Relaxed crystal structures

NaH2PO4 (P21/c), relaxed in r2SCAN:
{"group": "P2_1/c", "cell": {"a": 6.81, "b": 13.407, "c": 7.291, "beta": 92.86}, "sites": [["Na", "4e", 0.1408, 0.0983, 0.5028], ["Na", "4e", 0.3534, 0.6022, 0.2657], ["H", "4e", 0.0023, 0.5316, 0.3436], ["H", "4e", 0.0526, 0.7262, 0.6505], ["H", "4e", 0.4479, 0.2335, 0.5224], ["H", "4e", 0.4862, 0.594, 0.6174], ["P", "4e", 0.1761, 0.1298, 0.9858], ["P", "4e", 0.3289, 0.6315, 0.8559], ["O", "4e", 0.0746, 0.097, 0.1651], ["O", "4e", 0.0791, 0.2312, 0.9224], ["O", "4e", 0.1479, 0.0513, 0.8375], ["O", "4e", 0.1986, 0.5724, 0.9755], ["O", "4e", 0.2489, 0.7251, 0.7656], ["O", "4e", 0.3908, 0.1542, 0.0322], ["O", "4e", 0.4059, 0.5568, 0.7059], ["O", "4e", 0.4774, 0.1596, 0.5212]]}

Na7O3(OH) (R3m), relaxed in r2SCAN:
{"group": "R3m", "cell": {"a": 8.068, "c": 8.847}, "sites": [["Na", "3a", 0, 0, 0.73], ["Na", "9b", 0.1959, 0.3918, 0.051], ["Na", "9b", 0.8341, 0.6682, 0.913], ["O", "3a", 0, 0, -0.0143], ["O", "9b", 0.1778, 0.3556, 0.3174], ["H", "3a", 0, 0, 0.0948]]}

Na3O(OH) (Pnma), relaxed in r2SCAN:
{"group": "Pnma", "cell": {"a": 6.351, "b": 8.344, "c": 5.75}, "sites": [["Na", "4c", 0.431, 0.25, 0.1204], ["Na", "8d", 0.3277, 0.0338, 0.6551], ["O", "4b", 0, 0, 0.5], ["O", "4c", 0.0459, 0.25, 1.0044], ["H", "4c", 0.0816, 0.25, 0.8412]]}

Na2O2 (Cmce), relaxed in r2SCAN:
{"group": "Cmce", "cell": {"a": 5.97, "b": 6.142, "c": 5.554}, "sites": [["Na", "8e", 0.25, 0.153, 0.25], ["O", "8f", 0, 0.097, 0.9154]]}

Na7O2(PO4) (P213), relaxed in r2SCAN:
{"group": "P2_13", "cell": {"a": 9.048}, "sites": [["Na", "4a", 0.8826, 0.8826, 0.8826], ["Na", "12b", 0.0023, 0.2137, 0.2161], ["Na", "12b", -0.0371, 0.183, 0.8307], ["P", "4a", 0.4849, 0.4849, 0.4849], ["O", "4a", 0.5837, 0.5837, 0.5837], ["O", "12b", 0.5841, 0.3745, 0.3974], ["O", "4a", 0.2442, 0.2442, 0.2442], ["O", "4a", 0.028, 0.028, 0.028]]}

Na7O2(PO4) (P213), relaxed in PBEsol:
{"group": "P2_13", "cell": {"a": 9.085}, "sites": [["Na", "4a", 0.8826, 0.8826, 0.8826], ["Na", "12b", 0.0025, 0.2139, 0.2164], ["Na", "12b", -0.0378, 0.1827, 0.8305], ["P", "4a", 0.485, 0.485, 0.485], ["O", "4a", 0.5841, 0.5841, 0.5841], ["O", "12b", 0.5844, 0.3746, 0.3973], ["O", "4a", 0.244, 0.244, 0.244], ["O", "4a", 0.0277, 0.0277, 0.0277]]}

Na6O(PO4)(OH) (P213), relaxed in r2SCAN:
{"group": "P2_13", "cell": {"a": 9.209}, "sites": [["H", "4a", 0.9806, 0.9806, 0.9806], ["Na", "12b", 0.0089, 0.2248, 0.2242], ["Na", "12b", -0.02, 0.2123, 0.7958], ["P", "4a", 0.494, 0.494, 0.494], ["O", "4a", 0.5916, 0.5916, 0.5916], ["O", "12b", 0.5921, 0.3966, 0.3978], ["O", "4a", 0.2479, 0.2479, 0.2479], ["O", "4a", 0.0409, 0.0409, 0.0409]]}

Na7O2(PO4) (P21), relaxed in r2SCAN:
{"group": "P2_1", "cell": {"a": 6.305, "b": 10.919, "c": 10.972, "beta": 90.82}, "sites": [["Na", "2a", 0.0051, 0, 0.0177], ["Na", "2a", 0.0241, 0.2626, 0.9914], ["Na", "2a", 0.0405, 0.7481, 0.5093], ["Na", "2a", 0.0744, 0.4818, 0.4799], ["Na", "2a", 0.0867, 0.801, 0.7568], ["Na", "2a", 0.0945, 0.301, 0.749], ["Na", "2a", 0.2402, 0.0116, 0.7752], ["Na", "2a", 0.2952, 0.5038, 0.726], ["Na", "2a", 0.3842, 0.8603, 0.399], ["Na", "2a", 0.396, 0.1116, 0.5494], ["Na", "2a", 0.4027, 0.3349, 0.1109], ["Na", "2a", 0.4059, 0.8071, 0.1167], ["Na", "2a", 0.4297, 0.3253, 0.3834], ["Na", "2a", 0.469, 0.0336, 0.017], ["P", "2a", 0.2064, 0.0789, 0.2606], ["P", "2a", 0.239, 0.5798, 0.2419], ["O", "2a", 0.0072, 0.1145, 0.3342], ["O", "2a", 0.0524, 0.6307, 0.1627], ["O", "2a", 0.2016, 0.1495, 0.1366], ["O", "2a", 0.2045, 0.9401, 0.2344], ["O", "2a", 0.209, 0.4405, 0.2597], ["O", "2a", 0.2392, 0.6445, 0.3685], ["O", "2a", 0.2459, 0.9113, 0.5884], ["O", "2a", 0.2515, 0.8698, 0.9312], ["O", "2a", 0.2662, 0.3245, 0.5725], ["O", "2a", 0.2756, 0.3991, 0.9124], ["O", "2a", 0.4101, 0.114, 0.3326], ["O", "2a", 0.4496, 0.6066, 0.1774]]}

Na7O2(PO4) (Cm), relaxed in PBEsol:
{"group": "Cm", "cell": {"a": 5.941, "b": 11.053, "c": 6.001, "beta": 93.2}, "sites": [["Na", "2a", 0, 0, 0], ["Na", "2a", 0.1072, 0, 0.5282], ["Na", "2a", 0.4161, 0, 0.8484], ["Na", "4b", 0.3109, 0.2989, 0.6101], ["Na", "4b", 0.4299, 0.2321, 0.046], ["P", "2a", 0.6229, 0, 0.3232], ["O", "2a", 0.3691, 0, 0.2496], ["O", "2a", 0.6669, 0, 0.5804], ["O", "4b", 0.1462, 0.1545, 0.7986], ["O", "4b", 0.2387, 0.385, 0.2278]]}

Na7O(O2)(PO4) (P213), relaxed in r2SCAN:
{"group": "P2_13", "cell": {"a": 9.273}, "sites": [["Na", "4a", 0.8413, 0.8413, 0.8413], ["Na", "12b", 0.0159, 0.2318, 0.2336], ["Na", "12b", -0.0375, 0.1602, 0.8232], ["P", "4a", 0.4916, 0.4916, 0.4916], ["O", "4a", 0.5883, 0.5883, 0.5883], ["O", "12b", 0.5889, 0.3931, 0.3957], ["O", "4a", 0.2534, 0.2534, 0.2534], ["O", "4a", 0.0613, 0.0613, 0.0613], ["O", "4a", 0.9685, 0.9685, 0.9685]]}

Na9O3(PO4) (P-4m2), relaxed in PBEsol:
{"group": "P-4m2", "cell": {"a": 6.657, "c": 6.159}, "sites": [["Na", "8l", 0.2572, 0.3096, 0.2296], ["Na", "1d", 0, 0, 0.5], ["P", "1a", 0, 0, 0], ["O", "4j", 0.1888, 0, 0.1474], ["O", "1b", 0.5, 0.5, 0], ["O", "2g", 0, 0.5, 0.3694]]}

Na9O3(PO4) (I4/m), relaxed in r2SCAN:
{"group": "I4/m", "cell": {"a": 8.846, "c": 11.767}, "sites": [["Na", "4c", 0, 0.5, 0], ["Na", "16i", 0.0426, 0.2079, 0.1179], ["Na", "16i", 0.1383, 0.1985, 0.3592], ["P", "4d", 0, 0.5, 0.25], ["O", "4e", 0, 0, 0.2542], ["O", "8h", 0.1561, 0.7476, 0], ["O", "16i", 0.0641, 0.63, 0.3237]]}

Na7O2(PO4) (Pna21), relaxed in r2SCAN:
{"group": "Pna2_1", "cell": {"a": 13.168, "b": 6.41, "c": 9.05}, "sites": [["Na", "4a", 0.3347, 0.2986, 0], ["Na", "4a", 0.2258, 0.0739, 0.1811], ["Na", "4a", 0.1623, 0.6154, -0.0178], ["Na", "4a", 0.0647, 0.4018, 0.7887], ["Na", "4a", 0.0541, -0.0286, 0.9093], ["Na", "4a", 0.2256, 0.0456, 0.7825], ["Na", "4a", 0.0369, 0.2988, 0.161], ["P", "4a", 0.1081, 0.2951, 0.4757], ["O", "4a", 0.1985, 0.2837, 0.5852], ["O", "4a", 0.0067, 0.2983, 0.5627], ["O", "4a", 0.113, 0.4912, 0.375], ["O", "4a", 0.1121, 0.098, 0.375], ["O", "4a", 0.1545, 0.249, 0.9772], ["O", "4a", 0.8717, 0.2526, 0.2469]]}

Na7O2(PO4) (Cc), relaxed in PBEsol:
{"group": "Cc", "cell": {"a": 12.978, "b": 11.044, "c": 6.177, "beta": 117.71}, "sites": [["Na", "4a", 0, 0.0049, 0], ["Na", "4a", 0.0006, 0.453, 0.6143], ["Na", "4a", 0.1565, 0.257, 0.1924], ["Na", "4a", 0.17, 0.2434, 0.6647], ["Na", "4a", 0.2238, 0.4956, 0.2448], ["Na", "4a", 0.2351, 0.008, 0.2227], ["Na", "4a", 0.4598, 0.2626, 0.729], ["P", "4a", 0.3879, 0.2682, 0.1485], ["O", "4a", 0.0209, 0.2536, 0.7824], ["O", "4a", 0.0958, 0.4044, 0.3875], ["O", "4a", 0.118, 0.0943, 0.3696], ["O", "4a", 0.3225, 0.1444, 0.0561], ["O", "4a", 0.3479, 0.3307, 0.323], ["O", "4a", 0.3551, 0.3509, 0.921]]}

Na7O2(PO4) (Pna21), relaxed in PBEsol:
{"group": "Pna2_1", "cell": {"a": 12.993, "b": 6.58, "c": 8.928}, "sites": [["Na", "4a", 0.132, 0.66, 0], ["Na", "4a", 0.2264, 0.3976, 0.2086], ["Na", "4a", -0.0273, 0.5546, 0.2967], ["Na", "4a", 0.0331, 0.1634, 0.1531], ["Na", "4a", 0.3272, 0.193, 0.0071], ["Na", "4a", 0.2366, 0.4459, 0.7831], ["Na", "4a", 0.0859, 0.0435, 0.8402], ["P", "4a", 0.109, 0.2006, 0.5026], ["O", "4a", 0.2068, 0.1987, 0.6037], ["O", "4a", 0.0124, 0.1971, 0.6074], ["O", "4a", 0.1099, 0.396, 0.4032], ["O", "4a", 0.1047, 0.0109, 0.3974], ["O", "4a", 0.1469, 0.2993, -0.0147], ["O", "4a", 0.8732, 0.2758, 0.2501]]}

Na7O2(PO4) (Pna21), relaxed in r2SCAN:
{"group": "Pna2_1", "cell": {"a": 12.95, "b": 6.549, "c": 8.887}, "sites": [["Na", "4a", 0.132, 0.6589, 0], ["Na", "4a", 0.2268, 0.3985, 0.2079], ["Na", "4a", -0.0278, 0.5565, 0.2974], ["Na", "4a", 0.0336, 0.1638, 0.1544], ["Na", "4a", 0.3269, 0.1929, 0.0061], ["Na", "4a", 0.2367, 0.4456, 0.7824], ["Na", "4a", 0.0849, 0.0427, 0.8399], ["P", "4a", 0.1086, 0.1999, 0.5019], ["O", "4a", 0.2062, 0.1987, 0.6027], ["O", "4a", 0.0122, 0.1961, 0.6066], ["O", "4a", 0.1093, 0.3948, 0.4022], ["O", "4a", 0.1045, 0.0101, 0.3969], ["O", "4a", 0.1471, 0.2985, -0.0151], ["O", "4a", 0.8732, 0.2764, 0.2497]]}
